Relaxed structures from a DFT study of Ge on N's site at the coherent twin boundary on (111) in BN (F-43m)

They can include metastable forms and reference structures, such as a clean host or a free molecule. Learned potentials proposed many of the starting structures, and made any amorphous part.

A guest at one site (B192GeN191, charge -1), relaxed in r2SCAN:
384
Lattice="7.6573 -4.4209 0 0 8.8419 0 0 0 33.382" pbc="T T T"
N 3.828 -2.211 1.531
N 6.381 -2.211 1.531
N 0 0 1.531
N 2.552 0 1.531
N 5.104 0 1.531
N 1.276 2.21 1.531
N 3.829 2.21 1.531
N 6.381 2.21 1.531
N 0 4.42 1.531
N 2.552 4.421 1.531
N 5.105 4.421 1.531
N 1.276 6.631 1.531
B 5.104 -2.947 2.056
B 1.276 -0.737 2.056
B 3.828 -0.737 2.056
B 6.381 -0.737 2.056
B 0 1.473 2.056
B 2.552 1.474 2.056
B 5.105 1.473 2.056
B 1.276 3.683 2.056
B 3.829 3.684 2.056
B 6.381 3.684 2.056
B 0 5.894 2.056
B 2.552 5.894 2.056
N 5.103 -2.947 3.608
N 1.276 -0.737 3.608
N 3.828 -0.736 3.608
N 6.38 -0.738 3.608
N 0 1.474 3.608
N 2.553 1.474 3.608
N 5.105 1.473 3.608
N 1.276 3.683 3.608
N 3.829 3.685 3.608
N 6.38 3.684 3.608
N 0 5.893 3.608
N 2.551 5.894 3.608
B 6.38 -3.684 4.135
B 2.552 -1.474 4.135
B 5.103 -1.473 4.134
B 1.277 0.737 4.135
B 3.83 0.738 4.134
B 6.381 0.735 4.134
B 0 2.947 4.135
B 2.554 2.948 4.134
B 5.105 2.947 4.135
B 1.276 5.156 4.134
B 3.827 5.159 4.134
B 0 7.367 4.135
N 6.378 -3.683 5.683
N 2.552 -1.474 5.686
N 5.101 -1.472 5.684
N 1.278 0.738 5.683
N 3.831 0.738 5.684
N 6.381 0.733 5.684
N 0 2.948 5.686
N 2.555 2.949 5.684
N 5.104 2.947 5.686
N 1.276 5.154 5.684
N 3.825 5.159 5.684
N 0 7.365 5.683
B 3.827 -2.21 6.216
B 6.376 -2.208 6.21
B 0 0 6.21
B 2.557 0.003 6.21
B 5.104 0 6.215
B 1.281 2.213 6.21
B 3.83 2.211 6.216
B 6.381 2.205 6.21
B 0 4.419 6.216
B 2.552 4.421 6.215
B 5.1 4.424 6.21
B 1.275 6.626 6.21
N 0 0 7.747
N 3.828 -2.211 7.77
N 6.373 -2.203 7.754
N 2.563 0.003 7.754
N 5.104 0 7.769
N 1.284 2.218 7.754
N 3.829 2.21 7.77
N 6.378 2.2 7.754
N 0 4.42 7.77
N 2.552 4.421 7.769
N 5.094 4.424 7.754
N 1.278 6.621 7.754
B 5.104 -2.947 8.301
B 1.3 -0.751 8.271
B 3.832 -0.737 8.303
B 6.379 -0.734 8.303
B 0 1.502 8.271
B 2.552 1.473 8.301
B 5.103 1.471 8.303
B 1.278 3.687 8.303
B 3.825 3.684 8.303
B 6.356 3.67 8.271
B 0 5.894 8.301
B 2.554 5.891 8.303
N 1.313 -0.758 9.801
N 0 1.516 9.801
N 6.344 3.663 9.801
N 5.103 -2.947 9.875
N 3.835 -0.738 9.873
N 6.378 -0.731 9.873
N 2.553 1.474 9.875
N 5.101 1.468 9.873
N 1.279 3.69 9.873
N 3.822 3.683 9.873
N 0 5.893 9.875
N 2.556 5.889 9.873
B 0 0 10.175
B 3.827 -2.21 10.409
B 6.378 -2.206 10.405
B 2.558 0 10.405
B 5.104 0 10.408
B 1.279 2.215 10.405
B 3.829 2.211 10.409
B 6.378 2.205 10.405
B 0 4.419 10.409
B 2.552 4.421 10.408
B 5.099 4.421 10.405
B 1.279 6.626 10.405
N 3.821 -2.207 11.975
N 6.332 -2.144 11.981
Ge 0 0 11.985
N 2.634 0.008 11.98
N 5.104 0 11.977
N 6.347 2.135 11.98
N 3.835 2.214 11.975
N 1.325 2.277 11.98
N 0 4.413 11.975
N 2.552 4.421 11.977
N 5.022 4.429 11.981
N 1.31 6.555 11.981
B 2.554 -1.475 12.498
B 5.086 -1.446 12.494
B 3.862 0.739 12.494
B 6.366 0.707 12.494
B 0 2.949 12.498
B 5.103 2.946 12.498
B 2.57 2.975 12.494
B 1.291 5.128 12.494
B 3.795 5.159 12.494
B 6.182 -3.569 12.587
B 1.475 0.851 12.587
B 0 7.138 12.587
N 6.33 -3.655 14.146
N 2.55 -1.473 14.076
N 5.093 -1.466 14.084
N 3.84 0.742 14.084
N 6.38 0.723 14.084
N 1.326 0.766 14.146
N 0 2.945 14.076
N 5.107 2.948 14.076
N 2.563 2.955 14.084
N 1.277 5.144 14.084
N 3.816 5.163 14.084
N 0 7.31 14.146
B 5.084 -2.936 14.631
B 1.279 -0.739 14.602
B 3.827 -0.731 14.594
B 6.376 -0.742 14.594
B 0 1.477 14.602
B 2.572 1.485 14.631
B 5.111 1.472 14.594
B 1.28 3.679 14.594
B 3.83 3.69 14.594
B 6.378 3.682 14.602
B 0 5.871 14.631
B 2.546 5.893 14.594
N 5.088 -2.938 16.196
N 1.278 -0.738 16.18
N 3.825 -0.734 16.174
N 6.38 -0.741 16.174
N 0 1.476 16.18
N 2.569 1.483 16.196
N 5.109 1.475 16.174
N 1.277 3.68 16.174
N 3.831 3.687 16.174
N 6.378 3.683 16.18
N 0 5.875 16.196
N 2.548 5.896 16.174
B 3.821 -2.206 16.694
B 6.377 -2.21 16.691
B 0 0 16.685
B 2.554 0.003 16.691
B 5.104 0 16.683
B 1.279 2.211 16.691
B 3.836 2.215 16.694
B 6.382 2.207 16.691
B 0 4.412 16.694
B 2.552 4.421 16.683
B 5.102 4.424 16.691
B 1.274 6.628 16.691
N 3.823 -2.208 18.265
N 6.38 -2.21 18.263
N 0 0 18.261
N 2.553 0 18.263
N 5.104 0 18.259
N 1.277 2.211 18.263
N 3.833 2.213 18.265
N 6.381 2.209 18.263
N 0 4.415 18.265
N 2.552 4.421 18.259
N 5.104 4.421 18.263
N 1.276 6.63 18.263
B 6.381 -3.684 18.773
B 2.55 -1.473 18.776
B 5.103 -1.473 18.773
B 1.276 0.737 18.773
B 3.829 0.738 18.773
B 6.381 0.735 18.773
B 0 2.945 18.776
B 2.553 2.948 18.773
B 5.106 2.948 18.776
B 1.276 5.156 18.773
B 3.827 5.158 18.773
B 0 7.368 18.773
N 6.381 -3.684 20.343
N 2.551 -1.473 20.345
N 5.104 -1.473 20.343
N 1.276 0.737 20.343
N 3.829 0.737 20.343
N 6.381 0.736 20.343
N 0 2.946 20.345
N 2.553 2.948 20.343
N 5.105 2.948 20.345
N 1.276 5.157 20.343
N 3.828 5.158 20.343
N 0 7.368 20.343
B 5.104 -2.947 20.856
B 1.275 -0.737 20.857
B 3.828 -0.737 20.856
B 6.381 -0.737 20.856
B 0 1.473 20.857
B 2.552 1.474 20.856
B 5.105 1.474 20.856
B 1.276 3.684 20.856
B 3.828 3.684 20.856
B 6.381 3.684 20.857
B 0 5.894 20.856
B 2.552 5.894 20.856
N 5.104 -2.947 22.424
N 1.276 -0.737 22.424
N 3.828 -0.737 22.424
N 6.381 -0.737 22.424
N 0 1.473 22.424
N 2.552 1.474 22.424
N 5.105 1.473 22.424
N 1.276 3.684 22.424
N 3.828 3.684 22.424
N 6.381 3.684 22.424
N 0 5.894 22.424
N 2.552 5.894 22.424
B 3.828 -2.211 22.938
B 6.381 -2.211 22.938
B 0 0 22.939
B 2.552 0 22.938
B 5.104 0 22.938
B 1.276 2.21 22.938
B 3.828 2.21 22.938
B 6.381 2.21 22.938
B 0 4.421 22.938
B 2.552 4.421 22.938
B 5.105 4.421 22.938
B 1.276 6.631 22.938
N 3.828 -2.211 24.503
N 6.381 -2.211 24.503
N 0 0 24.503
N 2.552 0 24.503
N 5.104 0 24.503
N 1.276 2.21 24.503
N 3.828 2.21 24.503
N 6.381 2.21 24.503
N 0 4.421 24.503
N 2.552 4.421 24.503
N 5.104 4.421 24.503
N 1.276 6.631 24.503
B 6.381 -3.684 25.024
B 2.552 -1.474 25.024
B 5.104 -1.474 25.024
B 1.276 0.737 25.024
B 3.828 0.737 25.024
B 6.381 0.737 25.024
B 0 2.947 25.024
B 2.552 2.947 25.024
B 5.104 2.947 25.024
B 1.276 5.158 25.024
B 3.828 5.158 25.024
B 0 7.368 25.024
N 6.381 -3.684 26.6
N 2.552 -1.474 26.599
N 5.104 -1.474 26.599
N 1.276 0.737 26.6
N 3.828 0.737 26.599
N 6.381 0.737 26.599
N 0 2.947 26.599
N 2.552 2.947 26.599
N 5.104 2.947 26.599
N 1.276 5.158 26.599
N 3.828 5.158 26.599
N 0 7.368 26.6
B 3.828 -2.211 27.12
B 6.381 -2.211 27.12
B 0 0 27.12
B 2.552 0 27.12
B 5.104 0 27.12
B 1.276 2.21 27.12
B 3.828 2.21 27.12
B 6.381 2.21 27.12
B 0 4.421 27.12
B 2.552 4.421 27.12
B 5.104 4.421 27.12
B 1.276 6.631 27.12
N 3.828 -2.211 28.68
N 6.381 -2.211 28.68
N 0 0 28.68
N 2.552 0 28.68
N 5.104 0 28.68
N 1.276 2.21 28.68
N 3.828 2.21 28.68
N 6.381 2.21 28.68
N 0 4.421 28.68
N 2.552 4.421 28.68
N 5.104 4.421 28.68
N 1.276 6.631 28.68
B 5.104 -2.948 29.2
B 1.276 -0.737 29.2
B 3.828 -0.737 29.2
B 6.381 -0.737 29.2
B 0 1.473 29.2
B 2.552 1.473 29.2
B 5.104 1.473 29.2
B 1.276 3.684 29.2
B 3.828 3.684 29.2
B 6.381 3.684 29.2
B 0 5.894 29.2
B 2.552 5.894 29.2
N 5.104 -2.948 30.758
N 1.276 -0.737 30.758
N 3.828 -0.737 30.758
N 6.381 -0.737 30.758
N 0 1.473 30.758
N 2.552 1.473 30.758
N 5.104 1.473 30.758
N 1.276 3.684 30.758
N 3.828 3.684 30.758
N 6.381 3.684 30.758
N 0 5.894 30.758
N 2.552 5.894 30.758
B 6.381 -3.684 31.28
B 2.552 -1.474 31.28
B 5.104 -1.474 31.28
B 1.276 0.737 31.28
B 3.828 0.737 31.28
B 6.381 0.737 31.28
B 0 2.947 31.28
B 2.552 2.947 31.28
B 5.105 2.947 31.28
B 1.276 5.158 31.28
B 3.828 5.158 31.28
B 0 7.368 31.28
N 6.381 -3.684 32.836
N 2.552 -1.474 32.836
N 5.104 -1.474 32.836
N 1.276 0.737 32.836
N 3.828 0.737 32.836
N 6.381 0.737 32.836
N 0 2.947 32.836
N 2.552 2.947 32.836
N 5.105 2.947 32.836
N 1.276 5.157 32.836
N 3.828 5.158 32.836
N 0 7.368 32.836
B 3.828 -2.211 33.359
B 6.381 -2.211 33.359
B 0 0 33.359
B 2.552 0 33.359
B 5.104 0 33.359
B 1.276 2.21 33.359
B 3.828 2.21 33.359
B 6.381 2.21 33.359
B 0 4.421 33.359
B 2.552 4.421 33.359
B 5.105 4.421 33.359
B 1.276 6.631 33.359

A guest at one site (B192GeN191, charge -1), relaxed in r2SCAN:
384
Lattice="7.6573 -4.4209 0 0 8.8419 0 0 0 33.382" pbc="T T T"
N 6.365 -2.201 1.495
N 2.558 -0.003 1.504
N 5.104 0.003 1.519
N 7.656 -0.003 1.519
N 1.277 2.216 1.504
N 3.846 2.22 1.495
N 6.385 2.21 1.519
N 2.555 4.418 1.519
N 5.107 4.424 1.519
N 7.652 4.418 1.504
N 1.277 6.612 1.495
N 3.825 6.631 1.519
B 5.101 -2.944 2.045
B 7.633 -2.933 2.017
B 3.826 -0.735 2.048
B 6.376 -0.735 2.045
B 2.578 1.488 2.017
B 5.11 1.477 2.045
B 1.277 3.681 2.048
B 3.835 3.686 2.045
B 6.384 3.685 2.048
B 0.002 5.888 2.045
B 2.552 5.888 2.045
B 1.277 8.076 2.017
N 7.619 -2.925 3.532
N 2.592 1.496 3.532
N 1.277 8.06 3.532
N 3.829 -0.737 3.609
N 6.376 -0.733 3.604
N 5.112 1.476 3.604
N 1.277 3.683 3.609
N 3.835 3.688 3.604
N 6.382 3.684 3.609
N 0 5.887 3.604
N 2.554 5.887 3.604
N 5.099 5.897 3.604
B 1.277 0.737 3.892
B 5.105 -1.474 4.139
B 7.653 -1.469 4.134
B 3.836 0.738 4.134
B 6.382 0.737 4.135
B 5.106 2.947 4.139
B 7.655 2.941 4.134
B 2.557 2.952 4.134
B 1.277 5.157 4.139
B 3.829 5.158 4.135
B 6.375 5.159 4.134
B 2.555 7.362 4.134
N 5.112 -1.478 5.705
N 7.623 -1.398 5.711
Ge 1.277 0.737 5.705
N 3.912 0.729 5.711
N 6.382 0.737 5.706
N 5.099 2.943 5.705
N 7.61 2.879 5.711
N 2.588 3.023 5.711
N 6.299 5.15 5.711
N 1.277 5.165 5.705
N 3.829 5.158 5.706
N 2.601 7.3 5.711
B 6.379 -2.209 6.228
B 5.139 -0.002 6.224
B 7.642 0.03 6.224
B 3.832 2.212 6.228
B 6.363 2.182 6.224
B 5.072 4.419 6.224
B 2.568 4.451 6.224
B 1.277 6.628 6.228
B 3.847 6.603 6.224
B 2.751 -0.115 6.312
B 1.277 2.439 6.312
B 7.46 4.306 6.312
N 6.383 -2.212 7.806
N 5.118 -0.006 7.813
N 7.656 0.013 7.813
N 3.827 2.209 7.806
N 6.371 2.202 7.813
N 2.554 4.434 7.813
N 5.093 4.415 7.813
N 1.277 6.633 7.806
N 3.84 6.623 7.813
N 2.603 -0.029 7.871
N 1.277 2.268 7.871
N 7.608 4.392 7.871
B 7.655 -2.946 8.333
B 6.388 -0.734 8.327
B 2.556 1.475 8.333
B 5.104 1.467 8.327
B 7.652 1.478 8.328
B 3.823 3.686 8.328
B 2.558 5.899 8.327
B 5.106 5.888 8.328
B 1.277 8.102 8.333
B 3.849 -0.748 8.362
B 1.277 3.707 8.362
B 6.362 3.672 8.362
N 7.656 -2.947 9.925
N 3.845 -0.746 9.94
N 6.387 -0.737 9.92
N 2.554 1.474 9.925
N 5.102 1.469 9.92
N 7.655 1.478 9.92
N 1.277 3.702 9.94
N 3.824 3.684 9.92
N 6.366 3.675 9.94
N 2.555 5.899 9.92
N 5.108 5.89 9.92
N 1.277 8.103 9.925
B 3.835 -2.214 10.44
B 6.384 -2.212 10.434
B 2.556 -0.002 10.436
B 5.111 -0.003 10.44
B 1.277 2.214 10.436
B 3.827 2.209 10.434
B 6.376 2.207 10.44
B 0 4.427 10.44
B 2.553 4.427 10.44
B 5.1 4.418 10.44
B 7.654 4.419 10.436
B 1.277 6.634 10.434
N 6.381 -2.21 12.007
N 0 -0.001 12.008
N 2.554 -0.001 12.008
N 5.108 0 12.011
N 7.656 0.002 12.011
N 1.277 2.211 12.008
N 3.829 2.21 12.007
N 6.38 2.208 12.011
N 2.555 4.423 12.011
N 5.102 4.421 12.011
N 1.277 6.631 12.007
N 3.83 6.629 12.011
B 6.381 -3.684 12.519
B 2.553 -1.474 12.519
B 5.106 -1.474 12.521
B 1.277 0.737 12.519
B 3.83 0.737 12.519
B 6.381 0.737 12.524
B 0 2.948 12.519
B 2.553 2.948 12.519
B 5.104 2.947 12.521
B 1.277 5.159 12.521
B 3.829 5.158 12.524
B 0 7.367 12.519
N 6.381 -3.684 14.09
N 2.553 -1.474 14.09
N 5.106 -1.474 14.091
N 1.277 0.737 14.089
N 3.829 0.737 14.09
N 6.381 0.737 14.093
N 0 2.947 14.09
N 2.553 2.947 14.09
N 5.105 2.947 14.091
N 1.277 5.158 14.091
N 3.829 5.158 14.093
N 0 7.368 14.09
B 5.105 -2.947 14.604
B 1.277 -0.737 14.602
B 3.829 -0.737 14.603
B 6.382 -0.737 14.604
B 0 1.474 14.602
B 2.553 1.474 14.602
B 5.105 1.473 14.604
B 1.277 3.684 14.603
B 3.829 3.684 14.604
B 6.381 3.684 14.603
B 0 5.895 14.604
B 2.553 5.895 14.604
N 5.105 -2.947 16.171
N 1.277 -0.737 16.171
N 3.829 -0.737 16.171
N 6.382 -0.737 16.171
N 0 1.473 16.171
N 2.553 1.473 16.171
N 5.105 1.474 16.171
N 1.277 3.684 16.171
N 3.829 3.684 16.171
N 6.381 3.684 16.171
N 0 5.895 16.171
N 2.553 5.895 16.171
B 3.829 -2.211 16.686
B 6.382 -2.211 16.686
B 0 0 16.685
B 2.553 0 16.685
B 5.105 0 16.686
B 1.277 2.21 16.685
B 3.829 2.21 16.686
B 6.381 2.21 16.686
B 0 4.421 16.686
B 2.553 4.421 16.686
B 5.105 4.421 16.686
B 1.277 6.631 16.686
N 3.829 -2.211 18.251
N 6.382 -2.211 18.251
N 0 0 18.251
N 2.553 0 18.251
N 5.105 0 18.251
N 1.277 2.21 18.251
N 3.829 2.21 18.251
N 6.381 2.21 18.251
N 0 4.421 18.251
N 2.553 4.421 18.251
N 5.105 4.421 18.251
N 1.277 6.631 18.251
B 6.382 -3.684 18.767
B 2.553 -1.474 18.767
B 5.105 -1.474 18.767
B 1.277 0.737 18.767
B 3.829 0.737 18.767
B 6.381 0.737 18.767
B 0 2.947 18.767
B 2.553 2.947 18.767
B 5.105 2.947 18.767
B 1.277 5.158 18.767
B 3.829 5.158 18.767
B 0 7.368 18.767
N 6.381 -3.684 20.331
N 2.553 -1.474 20.331
N 5.105 -1.474 20.331
N 1.277 0.737 20.331
N 3.829 0.737 20.331
N 6.381 0.737 20.331
N 0 2.947 20.331
N 2.553 2.947 20.331
N 5.105 2.947 20.331
N 1.277 5.158 20.331
N 3.829 5.158 20.331
N 0 7.368 20.331
B 5.105 -2.948 20.849
B 1.277 -0.737 20.849
B 3.829 -0.737 20.849
B 6.381 -0.737 20.849
B 0 1.473 20.849
B 2.553 1.473 20.849
B 5.105 1.473 20.849
B 1.277 3.684 20.849
B 3.829 3.684 20.849
B 6.381 3.684 20.849
B 0 5.894 20.849
B 2.553 5.894 20.849
N 5.105 -2.948 22.41
N 1.277 -0.737 22.41
N 3.829 -0.737 22.41
N 6.381 -0.737 22.41
N 0 1.473 22.41
N 2.553 1.473 22.41
N 5.105 1.473 22.41
N 1.277 3.684 22.41
N 3.829 3.684 22.41
N 6.381 3.684 22.41
N 0 5.894 22.41
N 2.553 5.894 22.41
B 3.829 -2.211 22.929
B 6.381 -2.211 22.929
B 0 0 22.929
B 2.553 0 22.929
B 5.105 0 22.929
B 1.277 2.21 22.929
B 3.829 2.21 22.929
B 6.381 2.21 22.929
B 0 4.421 22.929
B 2.553 4.421 22.929
B 5.105 4.421 22.929
B 1.277 6.631 22.929
N 3.829 -2.211 24.487
N 6.381 -2.211 24.487
N 0 0 24.487
N 2.553 0 24.487
N 5.105 0 24.487
N 1.277 2.21 24.487
N 3.829 2.21 24.487
N 6.381 2.21 24.487
N 0 4.421 24.487
N 2.553 4.421 24.487
N 5.105 4.421 24.487
N 1.277 6.631 24.487
B 6.381 -3.684 25.013
B 2.553 -1.474 25.013
B 5.105 -1.474 25.013
B 1.277 0.737 25.013
B 3.829 0.737 25.013
B 6.381 0.737 25.013
B 0 2.947 25.013
B 2.553 2.947 25.013
B 5.105 2.947 25.013
B 1.277 5.157 25.013
B 3.829 5.157 25.013
B 0 7.368 25.013
N 6.382 -3.684 26.582
N 2.553 -1.474 26.582
N 5.105 -1.474 26.582
N 1.277 0.737 26.582
N 3.829 0.737 26.582
N 6.381 0.737 26.582
N 0 2.947 26.582
N 2.553 2.947 26.582
N 5.105 2.947 26.582
N 1.277 5.157 26.582
N 3.829 5.157 26.582
N 0 7.368 26.582
B 3.829 -2.211 27.108
B 6.381 -2.211 27.108
B 0.001 0 27.108
B 2.553 0 27.108
B 5.105 0 27.108
B 1.277 2.21 27.108
B 3.829 2.21 27.108
B 6.382 2.21 27.108
B 0 4.421 27.108
B 2.553 4.421 27.108
B 5.105 4.421 27.108
B 1.277 6.631 27.108
N 3.829 -2.211 28.661
N 6.381 -2.211 28.662
N 0.001 0 28.661
N 2.553 0 28.661
N 5.105 0 28.661
N 1.277 2.21 28.661
N 3.829 2.21 28.662
N 6.382 2.21 28.661
N 0 4.42 28.661
N 2.553 4.42 28.661
N 5.105 4.421 28.661
N 1.277 6.631 28.662
B 5.105 -2.947 29.187
B 1.277 -0.737 29.187
B 3.829 -0.737 29.186
B 6.381 -0.737 29.187
B 0 1.473 29.187
B 2.553 1.473 29.187
B 5.106 1.474 29.187
B 1.277 3.683 29.186
B 3.829 3.684 29.187
B 6.382 3.684 29.186
B 0 5.894 29.187
B 2.553 5.894 29.187
N 5.104 -2.947 30.739
N 1.277 -0.737 30.739
N 3.828 -0.737 30.737
N 6.381 -0.737 30.739
N 0 1.474 30.739
N 2.553 1.474 30.739
N 5.106 1.474 30.739
N 1.277 3.683 30.737
N 3.83 3.684 30.739
N 6.382 3.684 30.737
N 0 5.893 30.739
N 2.553 5.893 30.739
B 6.381 -3.684 31.265
B 5.103 -1.472 31.264
B 1.277 0.737 31.266
B 3.83 0.737 31.265
B 6.382 0.737 31.267
B 0 2.947 31.265
B 2.554 2.947 31.265
B 5.108 2.949 31.264
B 1.277 5.154 31.264
B 3.829 5.157 31.267
B 0 7.367 31.265
B 2.553 7.367 31.265
N 6.379 -3.683 32.814
N 5.1 -1.471 32.813
N 7.655 -1.473 32.814
N 1.277 0.737 32.816
N 3.831 0.738 32.814
N 6.382 0.737 32.82
N 2.555 2.948 32.814
N 5.11 2.95 32.813
N 1.277 5.151 32.813
N 3.829 5.157 32.82
N 0.001 7.365 32.814
N 2.553 7.365 32.814
B 3.827 -2.21 33.346
B 6.373 -2.206 33.337
B 2.555 -0.002 33.342
B 5.103 0.002 33.346
B 1.277 2.213 33.342
B 3.838 2.215 33.337
B 6.384 2.211 33.346
B 0 4.418 33.346
B 2.554 4.418 33.346
B 5.107 4.422 33.346
B 7.656 4.419 33.342
B 1.277 6.621 33.337
